Relaxed surfaces of Ag2CdSiTe4 (I-42m)

Miller indices refer to the conventional cell with roughly a = 6.4 Å, c = 12.8 Å. A slab's termination, or an adsorbate's site, needn't be the most stable one. Unless it was free, the lattice is the bulk crystal's, which may come from another functional.

A (102) slab (10 Ag, 5 Cd, 5 Si and 20 Te atoms), relaxed in r2SCAN+rVV10:
40
Lattice="6.2687 0 0 0 17.784 0 0 0 23.5536" pbc="T T F"
Te 4.7 8.97 6.622
Te 4.489 17.617 7.005
Te 4.711 13.599 7.328
Te 4.948 4.454 7.431
Cd 3.512 6.892 7.914
Ag 3.738 11.091 7.955
Ag 3.602 2.173 8.086
Si 3.569 15.635 8.079
Ag 5.67 9.02 9.151
Ag 5.804 0.155 9.405
Te 1.304 2.329 9.538
Te 1.581 15.805 9.521
Si 6.251 4.507 9.557
Te 1.194 6.735 9.562
Te 1.615 10.93 9.676
Cd 0.096 13.282 9.68
Te 4.72 4.615 11.618
Ag 2.987 6.817 11.625
Te 4.52 9.099 11.686
Cd 3.082 2.263 11.777
Si 3.018 11.155 11.777
Te 4.52 13.211 11.868
Ag 2.987 15.493 11.929
Te 4.72 17.695 11.935
Cd 0.096 9.028 13.874
Te 1.615 11.379 13.878
Si 6.251 0.019 13.996
Te 1.304 2.197 14.016
Te 1.581 6.505 14.032
Te 1.194 15.575 13.991
Ag 5.804 4.371 14.149
Ag 5.67 13.29 14.403
Ag 3.602 2.353 15.468
Si 3.569 6.675 15.475
Ag 3.738 11.219 15.599
Cd 3.512 15.418 15.64
Te 4.948 0.072 16.123
Te 4.711 8.711 16.226
Te 4.489 4.693 16.548
Te 4.7 13.34 16.932

A (102) slab (16 Ag, 8 Cd, 8 Si and 32 Te atoms), relaxed in r2SCAN+rVV10 with the first 20 atoms held:
64
Lattice="6.2687 0 0 0 17.784 0 0 0 30.2225" pbc="T T F"
Te 4.561 13.247 11.845
Te 4.842 17.757 11.908
Te 1.707 11.235 13.869
Te 1.427 15.745 13.932
Si 0 0.053 14
Ag 0 4.499 14
Cd 0 8.945 14
Ag 0 13.391 14
Te 1.427 2.146 14.068
Te 1.707 6.655 14.131
Te 4.842 0.134 16.092
Ag 3.134 2.29 16.223
Te 4.561 4.643 16.155
Si 3.134 6.736 16.223
Ag 3.134 11.182 16.223
Cd 3.134 15.628 16.223
Te 4.561 8.828 16.291
Te 4.842 13.338 16.354
Te 1.707 6.816 18.315
Te 1.427 11.325 18.378
Te 4.783 8.962 6.643
Te 4.543 17.631 7.028
Te 4.757 13.602 7.29
Te 5.067 4.497 7.413
Cd 3.586 6.898 7.963
Ag 3.821 11.089 7.958
Ag 3.725 2.226 8.089
Si 3.611 15.629 8.057
Ag 5.801 8.995 9.151
Ag 5.957 0.217 9.363
Te 1.426 2.38 9.544
Te 1.591 15.778 9.454
Si 0.062 4.535 9.564
Te 1.313 6.74 9.664
Te 1.703 10.934 9.688
Cd 0.122 13.243 9.652
Te 4.838 4.601 11.641
Ag 3.13 6.787 11.739
Te 4.631 9.104 11.679
Cd 3.162 2.291 11.805
Si 3.126 11.136 11.777
Ag 3.116 15.585 11.763
Cd 0.028 4.498 18.417
Si 6.26 13.437 18.446
Ag 6.264 0.002 18.484
Ag 6.25 8.988 18.459
Te 1.496 15.469 18.543
Te 1.704 2.188 18.581
Te 4.837 13.639 20.534
Te 4.447 0.049 20.558
Cd 3.256 11.33 20.57
Si 3.196 2.255 20.658
Te 4.56 4.409 20.679
Te 4.725 8.795 20.768
Ag 2.823 6.572 20.859
Ag 2.666 15.578 21.072
Ag 0.591 4.563 22.133
Si 0.477 8.944 22.166
Ag 0.687 13.484 22.265
Cd 0.452 17.675 22.26
Te 1.933 2.292 22.81
Te 1.623 10.971 22.932
Te 1.408 6.942 23.195
Te 1.648 15.611 23.579
